Relaxed surfaces of Ag2HgSnTe2Se2 (C2)

Miller indices refer to the conventional cell with roughly a = 14.0 Å, b = 6.3 Å, c = 6.3 Å, beta = 116.1°. A slab's termination, or an adsorbate's site, needn't be the most stable one. Unless it was free, the lattice is the bulk crystal's, which may come from another functional.

A (100) slab (8 Ag, 4 Hg, 8 Se, 4 Sn and 8 Te atoms), relaxed in r2SCAN+rVV10 with the first 10 atoms held:
32
Lattice="6.2094 0 0 0 6.1884 0 0 0 39.466" pbc="T T F"
Sn 3.3 0.1 16.594
Hg 0.189 3.194 16.594
Se 4.639 4.698 18.091
Te 1.62 1.516 18.31
Ag 2.946 3.482 19.708
Ag 6.051 6.101 19.758
Te 4.725 1.879 21.156
Se 1.534 4.885 21.375
Hg 3.294 0.2 22.872
Sn 0.196 3.295 22.872
Ag 0.176 6.15 8.525
Te 4.613 1.869 8.559
Se 1.816 4.33 8.784
Hg 3.3 6.181 10.225
Sn 0.181 3.114 10.348
Se 1.481 1.438 11.793
Te 4.78 4.613 12.059
Ag 2.987 2.903 13.295
Ag 6.11 0.324 13.615
Te 1.68 4.815 14.872
Se 4.582 1.751 15.107
Se 1.477 1.644 24.359
Te 4.784 4.768 24.594
Ag 3.005 3.071 25.851
Ag 6.092 0.492 26.171
Te 1.675 4.97 27.407
Se 4.586 1.957 27.673
Sn 3.286 0.281 29.118
Hg 0.195 3.402 29.241
Se 4.92 5.253 30.682
Te 1.508 1.526 30.907
Ag 3.281 3.434 30.941
